Relaxed structures from a DFT study of randomly placed interstitial C atoms in NiSi2 (Fm-3m); 5.8 per 100 lattice sites

They can include metastable forms, forms that only their symmetry keeps from distorting, and reference structures, such as a clean host or a free molecule. Many lattices were held, and may come from another functional. Learned potentials proposed many of the starting structures, and made any amorphous part.

A periodic cell (12 C, 69 Ni and 138 Si atoms), relaxed in PBEsol with the lattice free:
219
Lattice="8.2276 8.1906 -5.4402 -10.8907 8.2809 -2.4642 -0.2025 8.4769 13.7258" pbc="T T T"
Si -1.384 15.232 -6.468
Si -4.142 15.202 -6.398
C 0.474 12.392 -5.604
Ni 8.091 8.227 -5.285
Ni -2.76 13.888 -5.045
Si 1.263 9.663 -4.129
Si 4.054 6.937 -3.96
Si 6.664 9.623 -4.026
Si -4.105 9.67 -3.96
Si 3.995 9.679 -3.981
Si 1.328 12.645 -3.99
Si -1.449 9.592 -3.895
Si 4.04 12.445 -3.943
Si -6.844 9.802 -3.804
Si -1.485 12.298 -3.844
Si -6.852 12.44 -3.768
Si -4.137 12.476 -3.768
Si 1.335 15.118 -3.849
Si -1.352 15.228 -3.786
Si -4.141 15.244 -3.729
Ni 2.546 11.089 -2.768
Ni 0.068 8.286 -2.679
Ni 2.698 5.536 -2.597
Ni 5.385 8.33 -2.605
Ni -5.463 8.364 -2.618
Ni -2.821 10.988 -2.511
Ni -0.119 13.687 -2.522
Ni -8.195 11.092 -2.418
Ni -5.515 13.809 -2.382
Ni -2.745 16.595 -2.405
Si -1.291 6.935 -1.362
Si 3.894 9.64 -1.357
Si 1.252 4.151 -1.25
Si 1.296 6.873 -1.293
Si 4.042 6.922 -1.263
Si -4.067 7.061 -1.261
Si -4.132 9.65 -1.266
Si -1.262 9.68 -1.343
Si 1.343 9.66 -1.324
Si 3.888 12.397 -1.306
Si -4.432 17.717 -1.288
Si -4.169 4.352 -1.165
Si -6.851 9.665 -1.165
Si 6.872 9.84 -1.204
Si -4.173 12.346 -1.16
Si -1.444 12.336 -1.195
Si 1.322 12.391 -1.236
Si -1.481 15.072 -1.182
Si -1.566 4.245 -1.116
Si -6.737 7.111 -1.129
Si -9.531 9.668 -1.115
Si -4.154 15.178 -1.059
Si -6.921 12.446 -1.044
Si 1.126 15.012 -1.044
Si -1.526 18.053 -0.998
C -3.97 19.115 -0.184
Ni -2.531 8.311 -0.094
Ni 5.035 10.975 0.03
Ni -2.936 2.863 0.121
Ni -0.106 5.556 0.086
Ni 2.593 8.225 0.07
Ni 0.05 11.023 0.095
Ni -2.797 13.678 0.144
Ni -5.316 5.83 0.226
Ni -8.174 8.303 0.228
Ni -5.554 10.998 0.186
Ni 2.616 13.719 0.261
Ni -5.682 16.403 0.284
Ni -0.299 16.393 0.294
Ni -2.295 19.705 0.618
Si -3.826 9.842 1.114
Si 1.459 17.598 1.276
Si -4.683 18.415 1.346
Si 1.275 4.135 1.36
Si 3.902 6.799 1.431
Si -1.244 9.554 1.369
Si -1.268 12.404 1.444
Si 4.129 15.125 1.45
Si -1.468 4.157 1.498
Si 1.292 6.845 1.464
Si -1.366 6.915 1.475
Si -3.823 6.991 1.458
Si 1.337 9.623 1.489
Si 3.892 9.592 1.466
Si -4.133 12.346 1.49
Si -9.553 9.636 1.555
Si -6.895 9.648 1.633
Si -6.923 12.315 1.584
Si 1.344 12.336 1.572
Si 3.997 12.379 1.601
Si 6.653 12.53 1.632
Si -1.409 14.894 1.559
Si -4.187 15.019 1.56
Si 1.289 15.116 1.58
Si -1.853 17.6 1.61
Si -6.937 15.076 1.748
Si -9.699 12.448 1.941
C -4.238 8.553 2.316
Ni -0.492 19.178 2.269
C -3.619 17.413 2.392
Ni -0.04 2.65 2.504
C 1.36 18.945 2.537
Ni -2.541 10.951 2.595
Ni 2.811 16.439 2.797
Ni 2.522 5.426 2.852
Ni -2.788 5.547 2.907
Ni 0.018 8.231 2.86
Ni -8.284 11.001 2.925
Ni -5.532 13.604 2.89
Ni 0.042 13.746 2.949
Ni 5.396 13.871 2.936
Ni 2.637 10.976 2.958
Ni -2.692 15.935 3.02
Ni -5.883 8.206 3.178
Ni -2.985 22.513 3.318
C -0.44 20.684 3.472
Si -3.856 9.372 3.939
Si -4.246 11.858 3.948
Si -1.142 17.707 3.921
Si -1.328 12.286 4.048
Si -1.341 9.639 4.151
Si 3.935 9.575 4.231
Si 3.989 12.505 4.237
Si -3.869 14.512 4.211
Si 1.384 15.217 4.18
Si -4.103 17.87 4.224
Si 1.58 18.152 4.199
C -0.444 3.327 4.259
Si -4.253 6.813 4.31
Si 1.313 6.847 4.295
Si -1.292 6.88 4.266
Si -7.273 9.499 4.285
Si 1.294 9.604 4.282
Si -6.737 12.145 4.266
Si 1.353 12.41 4.287
Si 3.995 15.173 4.281
Si 6.572 15.365 4.3
Si -6.805 18.158 4.317
Si 6.965 12.705 4.362
Si -6.564 15.13 4.389
Si -9.273 12.513 4.469
Si -1.203 15.129 4.482
C -2.946 12.923 4.622
Si -4.23 20.986 4.596
Si -1.773 4.476 4.652
Si -1.655 21.218 4.74
C -2.481 18.261 5.044
Ni -5.454 10.46 5.18
Ni 0.237 16.758 5.426
Ni -2.682 8.198 5.477
Ni -0.078 11.057 5.581
Ni 5.47 11.368 5.579
Ni 2.6 13.882 5.598
Ni 2.584 19.631 5.65
Ni 2.678 8.236 5.66
Ni 5.127 16.64 5.711
Ni -7.525 13.475 5.821
Ni -5.636 16.874 5.763
Ni 0.052 5.69 5.921
Ni -2.714 14.093 6.13
Ni -2.843 19.878 6.118
C -8.824 14.797 6.412
Si -1.639 17.892 6.685
Si -4.072 9.612 6.812
Si -1.515 9.711 6.836
Si 1.439 21.252 6.783
Si 1.31 9.712 6.935
Si -6.096 12.109 6.945
Si -1.381 12.472 6.924
Si 1.233 12.58 6.897
Si 4.061 12.63 6.89
Si 1.301 15.405 6.915
Si 3.829 15.306 7.033
Si -7.09 15.542 7.027
Si -4.272 15.469 7.041
Si 1.181 18.166 6.963
Si 3.82 18.152 6.996
Si -1.403 7.059 7.052
Si 6.508 15.403 7.11
Si -1.379 15.552 7.059
Si 1.333 7.083 7.192
Si -6.968 18.198 7.155
Si -4.335 18.274 7.173
Si -9.483 13.153 7.336
Si -4.325 21.02 7.321
Si -1.409 21.224 7.345
Si -9.966 15.769 7.512
Si -3.961 12.885 7.559
Ni 2.759 11.228 8.083
Ni -2.79 11.002 8.228
Ni -0.554 19.151 8.226
Ni -5.787 14.183 8.298
Ni -0.061 14.151 8.289
Ni -0.284 8.555 8.38
Ni 5.191 14.049 8.423
Ni -2.944 16.827 8.419
Ni 2.556 16.757 8.377
Ni -8.437 17.052 8.615
Ni -5.693 19.611 8.601
Si -1.046 12.283 9.266
Si 1.313 9.903 9.42
Si 1.517 12.873 9.415
Si -4.231 9.766 9.637
Si 3.916 12.622 9.673
Si -7.033 12.929 9.714
Si -4.346 15.415 9.681
Si -1.558 15.399 9.699
Si 1.204 15.445 9.731
Si -7.028 15.538 9.719
Si -1.647 9.739 9.85
C 0.475 11.442 9.861
Si -3.825 12.35 9.98
Si -9.783 15.653 10.003
C -2.105 12.459 10.75
Ni -3.011 14.218 11.138
Ni -8.359 14.42 11.229
Ni -0.534 11.177 11.476
Si 1.022 9.938 12.522
Si -1.821 9.803 12.618

A periodic cell (12 C, 69 Ni and 138 Si atoms), relaxed in PBEsol with the lattice free:
219
Lattice="-2.8054 -13.6824 0.0578 -11.0715 2.7412 -8.2311 5.4334 -2.6435 -13.5497" pbc="T T T"
Si -6.832 -9.14 -20.569
Si -7.045 -6.684 -20.351
Si -7.053 -4.084 -20.281
Si -4.242 -1.179 -20.27
Si -6.812 -12.021 -20.087
C -7.208 -10.368 -19.287
Ni -5.499 -7.906 -19.072
Ni -8.857 -11.302 -19.039
Ni -5.615 -2.679 -18.944
Ni -5.691 -13.592 -18.765
Si -6.759 -9.548 -17.713
Si -4.273 -9.464 -17.652
Si -7.04 -6.854 -17.684
Si -4.136 -6.74 -17.69
Si -4.204 -4.03 -17.657
Si -4.16 -12.271 -17.624
Si -1.501 -6.777 -17.586
Si -7.009 -4.109 -17.628
Si -1.463 -4.064 -17.58
Si -7.044 -1.389 -17.573
Si -4.26 -1.323 -17.591
Si -1.459 -1.302 -17.615
Si -9.98 -12.471 -17.55
Si -7.218 -12.388 -17.514
Ni -8.385 -8.444 -16.529
Ni -5.563 -5.471 -16.418
Ni -2.819 -13.677 -16.298
Ni -5.618 -11.035 -16.337
Ni -2.885 -8.178 -16.257
Ni -2.844 -2.669 -16.271
Ni -0.143 -5.485 -16.188
Ni -8.317 -2.758 -16.23
Ni -5.703 -0.081 -16.213
Si -6.995 -7.096 -15.169
Si -7.116 -9.783 -15.093
Si -9.747 -9.711 -15.081
Si -4.036 -6.541 -15.067
Si -9.945 -12.384 -14.962
Si -6.98 -12.417 -14.977
Si -4.246 -12.345 -14.968
Si -1.448 -12.335 -14.973
Si -4.264 -9.648 -14.979
Si -1.536 -9.615 -14.96
Si -9.605 -7.054 -15.004
Si -6.893 -4.227 -14.989
Si 1.292 -12.264 -14.912
Si 1.224 -9.575 -14.892
Si -1.487 -6.829 -14.869
Si -4.218 -4.042 -14.923
Si -1.377 -3.949 -14.933
Si -7.019 -1.426 -14.865
Si -4.281 -1.398 -14.898
Si -1.385 -1.336 -14.949
Si -1.575 -14.975 -14.827
Si 1.176 -6.902 -14.843
Si 1.221 -4.135 -14.778
Ni -8.446 -11.163 -13.74
Ni -5.86 -8.551 -13.72
Ni -8.154 -5.885 -13.666
Ni -5.62 -13.716 -13.573
Ni -0.107 -13.658 -13.593
Ni -2.859 -11.045 -13.627
Ni -0.191 -8.298 -13.558
Ni -2.621 -5.212 -13.579
Ni -8.439 -0.037 -13.645
C -4.902 -6.915 -13.521
Ni -5.648 -2.778 -13.517
Ni -0.066 -2.668 -13.48
Ni 2.497 -10.869 -13.408
Ni 2.458 -5.653 -13.409
C -8.939 -4.205 -13.104
C 4.255 -3.21 -13.111
Si -9.953 -6.725 -12.467
Si -6.311 -6.304 -12.518
Si -7.035 -9.861 -12.417
Si -4.316 -9.654 -12.35
Si -9.57 -9.619 -12.358
Si 1.014 -15.229 -12.3
Si -7.038 -12.39 -12.284
Si -9.816 -12.347 -12.295
Si -1.521 -9.675 -12.286
Si -7.278 -3.976 -12.325
Si -7.053 -1.304 -12.286
Si -4.23 -12.332 -12.221
Si -1.438 -12.327 -12.234
Si -1.424 -6.838 -12.235
Si -4.095 -3.952 -12.195
Si -4.222 -1.362 -12.224
Si 1.346 -1.372 -12.206
Si -1.44 -1.302 -12.202
Si -9.927 -1.051 -12.168
Si 1.205 -12.379 -12.137
Si 1.18 -9.554 -12.067
Si 1.162 -6.966 -12.083
Si -3.839 -6.535 -12.091
Si 1.174 -4.153 -12.102
Si -1.407 -3.993 -12.107
Si -9.578 1.427 -12.124
Si -10.085 -3.53 -11.873
Si 3.737 -4.393 -11.84
Ni -7.68 -7.834 -11.641
Ni -2.941 -8.279 -11.094
Ni -5.671 0.019 -11.046
Ni -2.798 -13.651 -10.87
Ni -5.65 -11.032 -10.884
C -9.451 -7.519 -10.866
Ni -0.133 -10.971 -10.791
Ni -10.886 -10.855 -10.841
Ni -2.782 -2.583 -10.801
Ni 2.645 -8.198 -10.739
Ni -0.176 -5.551 -10.746
Ni -5.173 -5.334 -10.739
Ni -8.562 -2.082 -10.722
Ni 2.474 -2.865 -10.648
C -7.79 -3.816 -10.541
Ni -11.158 -5 -10.447
Si -6.736 -9.138 -10.007
Si -1.749 -9.772 -9.821
Si -9.771 -9.06 -9.809
Si -7.317 -11.98 -9.694
Si -6.781 -6.667 -9.727
Si -4.278 -9.527 -9.631
Si -4.303 -12.413 -9.511
Si 1.164 -12.445 -9.503
Si -1.529 -12.33 -9.451
Si -12.263 -9.393 -9.54
Si -4.042 -6.809 -9.511
Si -1.619 -6.811 -9.465
Si -9.41 -3.955 -9.496
Si -4.369 -1.377 -9.52
Si -1.297 -1.378 -9.511
Si 1.23 -1.377 -9.454
Si -6.982 1.39 -9.488
Si -9.591 1.591 -9.469
Si 1.298 -9.63 -9.386
Si 1.346 -6.826 -9.36
Si -9.772 -6.461 -9.374
Si -1.429 -4.045 -9.445
Si -4.026 -3.945 -9.383
Si -6.934 -1.192 -9.421
Si -9.916 -1.013 -9.368
Si 1.244 -4.257 -9.336
Si -6.555 -4.242 -9.29
C -8.192 -9.383 -8.918
C -1.336 -8.432 -8.677
C -4.195 0.252 -8.695
Ni -2.979 -10.928 -8.298
Ni -5.485 -8.019 -8.297
Ni -11.011 -8.021 -8.157
Ni -0.248 -13.686 -8.063
Ni -8.162 -5.448 -8.064
Ni -0.037 -2.803 -8.093
Ni -11.075 -2.645 -8.133
Ni -13.416 -10.574 -8.036
Ni -2.755 -5.36 -8.044
Ni -5.493 -2.703 -8.018
Ni -2.508 -0.262 -8.003
Ni -8.351 0.066 -8.044
Ni -8.548 -11.027 -7.927
Ni 0.327 -8.143 -7.789
Si -7.299 -9.138 -7.287
Si -1.672 -9.366 -7.076
Si -7.238 -12.609 -6.955
Si -4.651 -12.042 -7.027
Si -4.408 -9.508 -6.946
Si -9.56 -3.975 -6.859
Si -1.471 -12.078 -6.808
Si -6.854 -6.78 -6.77
Si -4.204 -6.756 -6.834
Si -9.625 -6.736 -6.797
Si 1.328 -1.429 -6.764
Si -9.673 -1.339 -6.755
Si -6.913 -1.326 -6.78
Si -9.823 -9.551 -6.671
Si -1.337 -6.699 -6.675
Si -6.863 -4.06 -6.717
Si -4.139 -4.068 -6.652
Si 1.277 -4.116 -6.699
Si -1.494 -3.96 -6.674
Si -7.028 1.367 -6.661
Si -4.091 -1.438 -6.625
Si -1.281 -1.424 -6.582
Si 1.369 -6.634 -6.509
Ni -6.238 -10.731 -6.113
C -3.14 -12.13 -6.013
Ni -2.965 -8.188 -5.57
Ni 0.067 -11.157 -5.458
Ni -8.363 -8.128 -5.451
Ni -5.53 -5.455 -5.354
Ni -8.223 -2.7 -5.438
Ni -5.559 -0.075 -5.364
Ni -0.245 -5.173 -5.252
Ni -2.563 -13.841 -5.207
Ni -2.844 -2.712 -5.212
Si -6.876 -12.251 -4.356
Si -1.566 -9.771 -4.444
Si -3.776 -11.856 -4.307
Si -6.971 -9.625 -4.199
Si -4.224 -9.528 -4.173
Si -1.436 -6.863 -4.179
C -5.193 -12.989 -4.076
Si -6.918 -6.883 -4.084
Si -4.146 -6.858 -4.06
Si -1.579 -1.071 -4.104
C -0.394 -8.421 -3.996
Si -4.164 -4.147 -3.958
Si -1.225 -12.35 -3.936
Si -4.255 -1.4 -3.915
Si -1.49 -3.906 -3.825
Ni -5.547 -8.282 -2.763
Ni -2.786 -5.531 -2.65
Ni -2.596 -10.853 -2.648
Ni -0.158 -2.373 -2.539
Ni -2.876 -0.085 -2.424
Si -4.017 -12.268 -1.37
Si -1.386 -9.411 -1.287
Si -1.439 -4.041 -1.271
Si -1.611 -6.701 -1.064
Si -1.658 -1.395 -1.127

A periodic cell (12 C, 69 Ni and 138 Si atoms), relaxed in PBEsol with the lattice free:
219
Lattice="-2.8065 -13.678 0.0387 -11.0685 2.7274 -8.2012 5.4475 -2.6639 -13.5326" pbc="T T T"
Si -6.819 -9.163 -20.552
Si -7.033 -6.702 -20.32
Si -7.036 -4.108 -20.245
Si -4.227 -1.212 -20.233
Si -6.802 -12.051 -20.067
C -7.187 -10.394 -19.271
Ni -5.489 -7.924 -19.056
Ni -8.835 -11.327 -19.028
Ni -5.601 -2.704 -18.901
Ni -5.683 -13.617 -18.742
Si -6.749 -9.569 -17.697
Si -7.026 -6.871 -17.662
Si -4.127 -6.762 -17.664
Si -9.941 -12.522 -17.551
Si -4.151 -12.296 -17.607
Si -4.264 -9.481 -17.633
Si -1.487 -6.796 -17.56
Si -6.998 -4.138 -17.593
Si -4.191 -4.058 -17.618
Si -1.453 -1.334 -17.572
Si -7.206 -12.409 -17.494
Si -1.455 -4.094 -17.541
Si -7.026 -1.417 -17.533
Si -4.243 -1.354 -17.547
Ni -8.368 -8.455 -16.516
Ni -5.553 -5.501 -16.383
Ni -2.807 -13.702 -16.284
Ni -5.603 -11.054 -16.323
Ni -2.873 -8.198 -16.237
Ni -0.124 -5.506 -16.162
Ni -8.298 -2.786 -16.194
Ni -2.833 -2.703 -16.226
Ni -5.678 -0.114 -16.172
Si -7.096 -9.797 -15.082
Si -9.73 -9.718 -15.07
Si -6.975 -7.117 -15.148
Si -6.976 -12.428 -14.959
Si -4.233 -12.366 -14.955
Si -1.442 -12.35 -14.962
Si -4.253 -9.669 -14.964
Si -9.581 -7.058 -14.997
Si -4.032 -6.574 -15.033
Si -6.88 -4.254 -14.954
Si -9.9 -12.415 -14.935
Si 1.307 -12.281 -14.915
Si -1.527 -9.636 -14.937
Si 1.231 -9.589 -14.883
Si -4.212 -4.073 -14.882
Si -1.363 -3.981 -14.897
Si -4.266 -1.427 -14.858
Si -1.375 -1.358 -14.916
Si -1.549 -14.991 -14.825
Si 1.185 -6.923 -14.82
Si -1.479 -6.849 -14.843
Si 1.246 -4.136 -14.773
Si -7.006 -1.451 -14.83
Ni -8.433 -11.156 -13.714
Ni -5.839 -8.57 -13.707
Ni -5.612 -13.726 -13.561
Ni -0.088 -13.665 -13.591
Ni -2.853 -11.065 -13.614
Ni -8.133 -5.91 -13.64
Ni -8.422 -0.054 -13.607
Ni -0.183 -8.324 -13.54
C -4.875 -6.942 -13.474
Ni -2.609 -5.248 -13.542
Ni -5.643 -2.797 -13.478
Ni -0.045 -2.682 -13.462
Ni 2.5 -10.882 -13.406
Ni 2.472 -5.661 -13.405
C -8.93 -4.236 -13.071
C 4.272 -3.229 -13.104
Si -9.948 -6.717 -12.462
Si -6.292 -6.323 -12.482
Si -7.005 -9.877 -12.397
Si -9.564 -9.576 -12.357
Si 1.029 -15.244 -12.31
Si -9.806 -12.351 -12.283
Si -7.022 -12.399 -12.265
Si -4.304 -9.68 -12.328
Si -1.52 -9.696 -12.252
Si -7.272 -3.999 -12.289
Si -4.22 -12.347 -12.204
Si -1.426 -12.342 -12.229
Si -1.416 -6.888 -12.191
Si -4.082 -3.979 -12.167
Si -4.214 -1.38 -12.192
Si 1.363 -1.384 -12.187
Si -7.039 -1.322 -12.245
Si -1.424 -1.318 -12.181
Si 1.208 -12.378 -12.129
Si 1.179 -9.578 -12.054
Si 1.171 -6.976 -12.083
Si 1.186 -4.177 -12.09
Si -1.394 -4.012 -12.089
Si -9.919 -1.062 -12.138
Si -9.587 1.436 -12.132
Si -3.814 -6.586 -12.034
Si 3.752 -4.41 -11.833
Si -10.079 -3.554 -11.843
Ni -7.682 -7.86 -11.644
Ni -2.941 -8.353 -11.029
Ni -5.657 0.008 -11.012
Ni -2.782 -13.661 -10.859
Ni -10.897 -10.843 -10.873
C -9.456 -7.539 -10.878
Ni -5.626 -11.044 -10.846
Ni -0.148 -10.98 -10.767
Ni -2.768 -2.6 -10.786
Ni 2.646 -8.208 -10.742
Ni -0.165 -5.573 -10.732
Ni -5.153 -5.355 -10.709
Ni -8.56 -2.098 -10.694
Ni 2.483 -2.893 -10.648
C -7.786 -3.832 -10.507
Ni -11.154 -5.014 -10.414
Si -6.73 -9.15 -9.992
Si -9.785 -9.071 -9.805
Si -7.322 -11.969 -9.681
Si -1.77 -9.849 -9.718
Si -6.771 -6.69 -9.721
Si 1.191 -12.452 -9.522
Si -4.284 -12.429 -9.485
Si -4.259 -9.605 -9.536
Si -12.271 -9.395 -9.544
Si -4.024 -6.84 -9.486
Si -9.411 -3.967 -9.465
Si -4.35 -1.399 -9.49
Si -1.278 -1.407 -9.499
Si 1.252 -1.409 -9.456
Si -6.991 1.394 -9.486
Si -9.583 1.592 -9.462
Si -1.504 -12.367 -9.42
Si 1.298 -9.629 -9.389
Si -1.587 -6.841 -9.418
Si 1.366 -6.834 -9.355
Si -9.76 -6.484 -9.369
Si -1.416 -4.067 -9.431
Si -4.015 -3.957 -9.364
Si -6.93 -1.203 -9.399
Si -9.913 -1.01 -9.354
Si -6.539 -4.262 -9.27
Si 1.258 -4.276 -9.33
C -8.202 -9.383 -8.917
C -4.243 0.244 -8.67
C -1.351 -8.471 -8.625
Ni -5.478 -8.045 -8.281
Ni -11.017 -8.03 -8.156
Ni -0.176 -13.749 -8.106
Ni -2.923 -11.038 -8.089
Ni -8.153 -5.469 -8.053
Ni -0.015 -2.822 -8.082
Ni -11.066 -2.639 -8.11
Ni -13.412 -10.583 -8.038
Ni -2.745 -5.375 -8.03
Ni -5.49 -2.719 -7.999
Ni -2.545 -0.316 -8.025
Ni -8.346 0.064 -8.031
Ni -8.573 -11.023 -7.927
Ni 0.333 -8.134 -7.792
Si -7.319 -9.136 -7.284
Si -7.305 -12.617 -6.955
Si -4.758 -12.101 -7.038
Si -1.638 -9.39 -7.008
Si -4.414 -9.519 -6.897
Si -1.386 -12.312 -6.754
Si -6.843 -6.789 -6.756
Si -4.208 -6.757 -6.825
Si -9.634 -6.742 -6.794
Si -9.551 -3.979 -6.85
Si 1.362 -1.451 -6.778
Si -6.91 -1.336 -6.768
Si -9.833 -9.554 -6.666
Si -1.329 -6.715 -6.663
Si -6.869 -4.068 -6.703
Si 1.294 -4.133 -6.687
Si -1.489 -3.971 -6.665
Si -9.67 -1.336 -6.734
Si -4.133 -4.077 -6.64
Si -4.101 -1.45 -6.609
Si -1.284 -1.444 -6.605
Si -7.045 1.361 -6.636
Si 1.377 -6.638 -6.503
C -3.159 -12.062 -6.167
Ni -6.268 -10.743 -6.126
Ni 0.04 -11.114 -5.519
Ni -2.971 -8.17 -5.55
Ni -8.375 -8.127 -5.446
Ni -8.226 -2.701 -5.426
Ni -2.549 -13.805 -5.309
Ni -5.532 -5.451 -5.344
Ni -5.57 -0.088 -5.336
Ni -0.238 -5.176 -5.244
Ni -2.84 -2.713 -5.209
Si -6.873 -12.264 -4.353
Si -3.759 -11.832 -4.42
Si -1.565 -9.738 -4.436
Si -6.981 -9.628 -4.208
Si -4.215 -9.521 -4.152
Si -1.44 -6.849 -4.172
C -5.164 -12.98 -4.142
Si -6.924 -6.882 -4.082
Si -1.553 -1.059 -4.137
Si -1.234 -12.322 -3.986
C -0.382 -8.398 -4
Si -4.151 -6.843 -4.048
Si -4.16 -4.143 -3.954
Si -4.247 -1.402 -3.908
Si -1.483 -3.899 -3.827
Ni -5.556 -8.28 -2.768
Ni -2.604 -10.845 -2.693
Ni -2.784 -5.519 -2.643
Ni -0.149 -2.349 -2.561
Ni -2.852 -0.06 -2.449
Si -4.012 -12.252 -1.395
Si -1.396 -9.406 -1.309
Si -1.434 -4.023 -1.279
Si -1.608 -6.691 -1.066
Si -1.654 -1.386 -1.141
